Relaxed structures: GaY on amorphous ZrO2

The learned potential PET-MAD made the oxide and the electrode by melting and quenching. DFT then relaxed the atoms toward forces of 0.1 eV/Å.

A periodic stack of oxide and electrode (Ga24O84Y23Zr42), relaxed in r2SCAN:
173
Lattice="10.5 0 0 0 10.5 0 0 0 24.9452" pbc="T T T"
Zr 6.107 8.387 0.035
Zr 3.629 0.035 0.136
Zr 7.5 1.797 0.355
Zr 3.264 3.462 0.419
O 6.375 0.034 0.924
O 4.302 8.821 0.946
O 1.487 2.651 0.954
O 7.235 3.816 0.96
O 5.554 6.612 1.124
O 9.479 2.426 1.167
O 9.997 4.922 1.152
Zr 9.367 6.84 1.162
O 4.198 1.64 1.312
O 1.875 10.462 1.346
O 1.912 7.483 1.435
O 7.761 8.328 1.375
O 3.637 4.776 1.881
O 10.055 10.353 1.963
Zr 3.653 6.995 2.092
O 7.496 1.574 2.482
Zr 0.711 1.691 2.536
Zr 7.994 9.958 2.458
Zr 8.57 3.852 2.566
O 8.247 5.934 2.752
Zr 1.294 8.956 2.772
O 10.18 7.711 2.884
Zr 5.384 1.141 2.997
O 3.333 8.668 3.274
O 2.384 2.581 3.505
O 5.435 3.02 3.597
O 6.287 9.842 3.584
O 10.145 2.971 3.667
O 2.753 6.115 3.925
Zr 3.61 4.243 3.986
O 1.189 0.243 4.105
O 8.628 9.172 4.326
Zr 8.867 7.007 4.377
O 3.967 0.622 4.477
O 8 3.93 4.589
O 5.238 5.448 4.726
O 10.171 5.586 4.964
O 1.526 8.36 5.018
Zr 3.495 9.32 5.152
O 6.781 1.178 5.317
Zr 2.337 1.829 5.446
Zr 6.355 3.127 5.573
O 1.954 4.109 5.59
Zr 7.007 9.738 5.626
O 4.151 2.993 5.74
Zr 9.842 3.575 5.71
Zr 1.516 6.245 5.657
O 5.237 8.536 5.694
O 7.576 7.194 5.956
Zr 0.316 9.841 5.975
O 0.124 1.614 6.126
Zr 5.561 6.509 6.308
O 2.412 10.475 6.555
O 3.456 6.536 6.777
O 8.795 9.876 6.774
O 8.341 3.064 6.988
O 5.975 4.599 7.069
Y 3.593 4.076 7.575
Y 8.941 7.781 7.816
Y 9.12 1.157 8.03
Ga 0.623 5.278 8.233
Ga 5.899 1.254 8.439
Y 3.013 0.446 8.804
Y 7.172 3.855 8.789
Ga 6.148 9.139 8.787
Ga 1.207 2.713 8.872
Y 2.917 7.251 8.882
Ga 0.678 9.388 9.245
Ga 4.938 5.289 9.99
Ga 9.903 4.14 10.187
Ga 4.665 2.542 10.409
Ga 0.104 6.74 10.361
Ga 8.996 9.303 10.444
Ga 4.557 9.08 10.873
Y 2.357 4.438 11.041
Y 7.204 6.954 10.958
Y 6.797 0.566 11.285
Y 0.076 1.376 11.341
Ga 8.071 3.195 11.62
Ga 4.09 6.671 11.829
Y 1.721 8.523 12.044
Y 3.639 0.963 12.888
Y 5.585 4.155 12.967
Y 10.126 5.058 12.985
Y 8.796 9.129 13.417
Y 5.483 8.248 13.825
Ga 2.628 3.572 13.921
Ga 0.838 0.254 14.017
Ga 9.045 1.78 13.977
Ga 7.668 6.186 14.043
Ga 6.221 1.274 14.364
Ga 0.465 7.897 14.776
Ga 2.825 9.012 14.813
Y 2.771 6.162 15.549
Ga 10.069 5.654 15.659
Ga 7.914 0.079 15.833
Ga 2.619 0.849 15.847
Ga 5.863 5.603 15.756
Y 0.724 3.001 16.03
Y 4.531 3.025 16.273
Y 7.991 3.35 16.313
Y 8.063 7.67 16.665
Y 5.016 9.797 16.746
Y 0.32 9.945 17.083
O 2.2 6.225 17.651
O 3.735 9.078 18.345
O 4.42 3.437 18.425
O 1.214 3.61 18.4
Zr 0.142 5.491 18.449
O 8.949 6.585 18.424
O 7.837 2.423 18.524
O 7.215 8.707 18.523
Zr 7.513 0.241 18.704
O 5.483 0.647 18.65
O 9.67 0.28 18.875
Zr 9.957 2.505 19.035
Zr 2.796 7.45 19.084
O 1.107 8.819 19.067
Zr 6.238 3.527 19.414
Zr 3.743 0.233 19.712
Zr 2.89 4.049 19.674
O 4.021 6.018 19.869
Zr 7.787 7.218 19.921
O 2.619 1.878 19.998
O 9.57 4.232 20.077
O 6.813 5.303 20.089
O 1.476 5.833 20.159
Zr 0.056 9.828 20.509
O 9.207 8.384 20.747
O 7.564 0.047 20.941
O 3.921 8.928 20.881
O 4.675 3.831 21.014
O 6.118 7.761 21.003
O 10.231 1.514 21.061
O 7.224 2.73 21.165
O 4.886 0.881 21.317
O 1.922 10.296 21.325
O 1.975 3.697 21.551
Zr 5.221 6.025 21.638
Zr 8.451 4.38 21.834
O 8.388 6.389 21.783
Zr 5.917 9.625 21.882
Zr 1.848 1.741 22.102
Zr 1.479 5.574 22.295
O 0.886 7.617 22.339
O 3.291 6.576 22.438
Zr 8.624 1.066 22.472
Zr 5.357 2.63 22.543
Zr 2.731 8.599 22.485
O 9.934 9.896 22.623
O 6.518 4.639 22.696
Zr 9.148 7.903 22.914
O 10.177 4.951 23.001
O 7.362 8.937 23.26
O 6.621 1.302 23.396
O 3.434 1.819 23.491
O 8.701 2.958 23.473
O 5.582 6.868 23.549
O 4.63 9.475 23.482
O 0.53 1.668 23.652
O 2.054 9.833 23.917
O 1.949 4.478 24.144
O 4.985 3.739 24.322
O 8.786 0.472 24.535
O 8.114 6.453 24.503
Zr 0.016 3.564 24.614
Zr 6.373 5.306 24.72
O 10.114 8.288 24.768
Zr 0.191 10.271 24.765

A periodic stack of oxide and electrode (Ga24O84Y23Zr42), relaxed in r2SCAN:
173
Lattice="10.5 0 0 0 10.5 0 0 0 25.0525" pbc="T T T"
Zr 7.524 2.493 0.056
O 3.553 3.316 0.085
Zr 1.052 5.74 0.095
Zr 3.036 8.802 0.092
O 4.071 10.489 0.108
O 0.187 1.083 0.458
Zr 1.711 2.433 0.747
O 5.638 1.889 0.834
O 4.083 6.95 0.774
O 8.07 0.745 0.929
O 6.065 4.727 0.914
O 7.381 6.96 1.189
O 1.676 7.47 1.189
O 6.086 9.135 1.201
O 1.408 4.304 1.564
Zr 8.222 5.171 1.734
O 9.987 6.166 1.69
Zr 4.642 3.668 1.777
O 8.967 9.098 1.753
O 8.257 3.077 2.035
Zr 4.971 0.215 2.078
O 3.255 1.625 2.055
Zr 9.647 0.724 2.247
O 3.454 9.264 2.317
Zr 0.074 7.947 2.622
O 0.8 2.067 2.744
Zr 3.473 7.081 2.705
Zr 7.183 8.249 2.881
O 0.668 9.922 2.874
O 3.502 5.01 2.962
O 5.401 7.114 3.272
O 6.62 10.148 3.339
O 5.663 2.82 3.377
Zr 1.371 3.981 3.613
O 7.289 5.106 3.597
Zr 2.19 0.654 3.692
O 1.722 7.369 3.868
O 9.034 7.777 3.964
O 8.882 1.322 4.061
Zr 7.755 3.042 4.117
O 9.94 4.162 4.06
O 4.344 0.447 4.38
O 2.71 2.648 4.416
Zr 5.97 6.117 5.066
O 6.747 8.135 5.053
Zr 4.604 2.554 5.188
Zr 6.119 10.229 5.348
O 0.84 0.751 5.355
O 1.602 5.026 5.427
O 6.508 1.686 5.554
O 4.164 6.877 5.82
O 5.572 4.25 5.871
Zr 2.134 6.91 5.89
O 8.645 3.148 6.076
O 7.895 5.939 6.093
Zr 8.568 7.878 6.099
Zr 9.507 1.188 6.197
Y 10.015 4.96 6.177
O 8.215 10.014 6.243
O 0.017 7.284 6.304
Zr 2.24 0.362 6.892
O 3.634 1.898 6.893
O 2.376 8.796 6.994
O 5.557 9.596 7.152
Y 7.166 4.231 7.631
Y 4.376 7.942 8.001
Y 0.602 8.202 8.442
Y 7.408 10.123 8.472
Ga 0.182 0.741 8.736
Y 3.702 3.076 8.696
Ga 8.881 2.354 9.104
Ga 2.001 5.744 9.06
Ga 8.365 7.258 9.237
Ga 9.827 5.099 9.255
Ga 6.079 6.188 9.562
Ga 2.427 0.674 9.975
Ga 4.841 10.407 9.985
Y 6.519 2.216 10.694
Y 0.604 2.978 11.085
Ga 8.77 0.401 11.209
Y 3.971 5.284 11.198
Ga 0.577 9.91 11.152
Y 10.388 6.937 11.542
Ga 3.621 2.458 11.596
Y 3.073 8.536 11.645
Y 7.861 5.019 11.661
Y 6.712 8.55 11.776
Ga 5.013 0.529 12.499
Ga 8.748 2.503 13.132
Ga 2.105 6.265 13.35
Ga 7.249 0.43 13.73
Y 2.414 0.833 13.758
Ga 2.882 3.944 13.816
Y 5.728 3.17 13.891
Ga 8.188 7 13.867
Y 9.889 9.703 13.898
Ga 4.726 9.156 14.058
Y 4.95 6.41 14.263
Y 10.246 4.722 14.494
Ga 2.049 8.417 14.724
Ga 0.286 1.908 15.306
Ga 4.926 0.855 15.476
Ga 7.633 5.244 15.628
Y 8.116 1.918 16.234
Y 7.045 8.824 16.327
Ga 5.415 4.658 16.457
Y 2.973 2.974 16.63
Ga 4.073 9.156 16.55
Y 1.031 10.167 16.942
Y 2.522 6.712 17.353
O 7.601 0.056 17.759
Zr 5.668 1.109 18.061
O 7.155 2.6 18.117
O 2.247 4.585 18.192
O 4.127 2.452 18.609
O 4.15 6.591 18.748
O 7.118 8.158 18.735
O 10.455 10.129 18.906
Zr 4.295 4.53 19.119
O 1.115 6.919 19.083
O 10.198 3.085 19.164
Zr 4.921 8.384 19.186
O 9.037 5.311 19.43
Zr 8.443 9.867 19.51
Zr 8.131 3.407 19.633
Zr 0.661 4.89 19.565
O 4.96 10.432 19.565
O 2.225 0.38 20.017
O 6.381 4.919 19.985
Zr 7.661 6.687 20.174
Zr 1.428 8.813 20.156
O 8.758 1.345 20.336
Zr 0.507 1.463 20.259
O 9.208 8.132 20.424
O 2.069 2.976 20.486
Zr 3.912 1.591 20.573
O 6.097 2.205 20.714
O 3.359 8.385 20.696
O 5.874 7.648 21.006
O 3.685 5.223 21.077
O 7.29 9.986 21.266
O 0.463 4.771 21.591
O 0.246 9.979 21.594
O 8.018 3.632 21.718
Zr 5.561 4.08 21.788
O 1.258 7.497 21.809
O 8.479 6.324 22.05
Zr 7.455 1.405 22.098
Zr 3.26 6.821 22.14
O 0.401 2.083 22.158
O 4.488 0.375 22.295
O 3.895 2.89 22.37
Zr 9.877 7.917 22.441
Zr 5.705 9.188 22.403
Zr 1.929 3.55 22.552
Zr 9.34 4.63 22.98
O 5.334 5.608 23.18
O 6.223 2.693 23.416
Zr 0.345 0.476 23.509
O 4.191 8.103 23.511
O 8.791 1.81 23.607
O 2.376 5.646 23.583
O 6.633 0.146 23.712
O 6.84 8.037 23.748
O 9.361 9.38 23.77
O 2.178 1.654 23.868
O 10.151 6.437 23.898
Zr 4.446 1.631 24.012
O 1.556 9.406 24.073
O 0.568 3.863 24.192
O 8.368 4.42 24.776
Zr 5.773 6.591 24.797
Zr 7.736 9.425 25.025

A periodic stack of oxide and electrode (Ga24O84Y23Zr42), relaxed in r2SCAN:
173
Lattice="10.5 0 0 0 10.5 0 0 0 25.2838" pbc="T T T"
O 4.909 2.274 0.095
Zr 7.379 5.346 0.287
Zr 3.84 7.244 0.276
Zr 8.608 9.103 0.344
O 2.859 0.389 0.469
O 5.392 5.956 0.583
O 4.946 9.011 0.662
Zr 10.223 3.791 0.759
O 2.067 8.274 0.814
O 8.866 2.125 0.856
O 1.503 2.685 0.863
Zr 6.777 1.956 1.271
O 9.794 7.744 1.269
O 7.273 7.75 1.293
O 0.275 10.466 1.29
O 6.589 3.891 1.621
O 1.142 4.975 1.794
O 3.65 3.934 1.928
O 8.874 5.116 1.864
O 7.989 10.196 1.95
Zr 0.968 6.934 2.004
Zr 2.175 9.91 2.098
O 5.371 0.773 2.202
O 3.491 6.755 2.296
Zr 6.087 9.231 2.401
Zr 5.173 5.294 2.614
Zr 9.645 1.098 2.654
O 10.2 3.03 2.844
Zr 1.961 3.334 3.03
Zr 8.291 6.925 2.97
O 7.722 1.897 3.276
O 3.961 9.442 3.279
O 1.561 1.072 3.378
Zr 7.991 4.001 3.505
O 1.57 8.414 3.494
O 6.03 7.511 3.615
O 10.328 6.62 3.651
O 6.019 4.017 4.027
Zr 3.526 7.487 4.238
Zr 4.532 0.804 4.27
O 3.569 2.592 4.277
O 4.06 5.53 4.393
O 6.337 10.152 4.384
O 9.666 0.671 4.69
O 8.127 5.703 4.698
O 8.585 8.338 4.662
O 1.417 4.177 4.787
Zr 10.473 7.793 5.268
Zr 7.761 1.189 5.449
Zr 1.153 0.781 5.496
O 8.42 3.226 5.464
Zr 4.715 3.895 5.588
Zr 6.705 8.38 5.612
O 3.217 0.132 5.733
O 5.686 1.858 5.673
O 2.031 7.091 5.716
O 4.63 7.964 5.947
O 0.782 9.45 6.248
Zr 1.604 5.162 6.485
Zr 8.202 4.907 6.591
O 6.206 4.832 6.658
O 10.144 6.323 6.683
O 7.255 10.036 6.729
O 1.126 2.029 6.911
O 3.529 5.075 6.852
Y 2.838 8.847 7.051
O 7.207 7.339 7.264
Y 5.45 1.132 7.781
Y 5.169 6.253 8.003
Ga 8.195 1.768 8.36
Y 7.643 9.05 8.771
Y 1.236 2.301 9.036
Ga 3.994 3.255 9.124
Ga 9.182 3.901 9.108
Y 10.212 6.461 9.082
Ga 4.771 9.237 9.206
Ga 2.314 5.307 9.522
Ga 6.461 3.342 9.658
Ga 7.433 5.664 10.18
Y 2.55 8.234 10.593
Ga 5.808 7.753 10.902
Ga 9.888 8.686 11.029
Y 8.938 1.57 11.188
Ga 0.154 4.399 11.247
Ga 1.077 0.274 11.297
Y 4.959 0.958 11.285
Y 4.593 5.094 11.409
Ga 7.438 9.566 12.136
Ga 7.103 3.672 12.245
Y 8.167 6.606 12.85
Y 1.733 2.517 13.131
Y 1.083 6.639 13.138
Ga 2.526 9.757 13.273
Ga 4.71 3.125 13.428
Y 4.836 7.792 13.586
Ga 9.521 4.049 13.741
Y 10.118 9.912 13.816
Ga 4.189 0.892 14.243
Y 7.128 1.381 14.229
Ga 3.133 4.936 14.249
Ga 6.371 4.723 14.641
Ga 7.407 8.877 14.723
Ga 10.022 2.12 15.392
Ga 9.575 7.565 15.483
Ga 2.08 0.657 15.612
Ga 3.356 6.769 15.906
Y 0.579 4.962 16.279
Y 4.974 9.622 16.324
Y 4.295 3.037 16.504
Y 6.986 6.741 16.883
Y 1.146 8.743 17.03
Y 7.731 3.291 17.061
Y 8.518 10.22 17.158
O 7.967 5.135 18.227
O 0.023 10.357 18.214
O 3.189 2.365 18.405
O 4.308 9.15 18.397
O 0.545 4.424 18.462
Zr 3.722 7.056 18.471
O 5.864 7.022 18.882
O 1.758 7.631 18.909
Zr 3.49 0.446 19.032
O 3.806 5.12 19.095
O 8.806 2.376 19.231
O 7.848 10.497 19.342
Zr 2.222 3.816 19.379
Zr 5.998 4.942 19.549
Zr 6.257 9.108 19.595
Zr 9.144 4.395 19.762
O 5.287 0.533 19.901
Zr 10.023 0.76 19.915
Zr 6.831 1.884 20.122
O 0.963 2.258 20.409
O 2.445 10.135 20.483
O 10.161 5.964 20.605
Zr 0.699 7.616 20.626
O 5.438 3.362 20.71
O 10.153 9.293 20.658
O 7.563 5.122 20.971
O 4.889 8.515 21.113
O 7.445 8.421 21.218
O 2.514 4.235 21.327
O 5.107 5.85 21.722
O 9.536 3.724 21.85
O 2.319 7.377 21.768
O 9.08 0.783 21.855
O 7.045 2.231 22.172
Zr 3.207 9.29 22.154
Zr 0.984 3.177 22.341
Zr 8.963 9.265 22.389
Zr 6.097 7.533 22.524
Zr 6.181 4.106 22.558
O 10.026 7.57 22.641
Zr 9.428 5.626 22.745
Zr 3.159 5.684 22.712
O 0.951 5.069 23.045
O 4.554 10.444 23.075
O 1.671 10.034 23.3
O 7.208 5.898 23.431
O 4.398 4.125 23.486
O 4.225 7.616 23.547
Zr 8.343 1.774 23.69
O 2.298 2.318 23.712
O 7.56 8.573 23.84
O 10.291 2.454 24.05
O 9.511 10.361 24.202
O 7.296 3.482 24.385
Zr 1.065 0.802 24.66
O 9.393 5.203 24.748
O 2.847 5.601 24.783
Zr 4.792 0.305 24.924
O 6.928 0.66 24.877
Zr 3.325 3.494 25.197
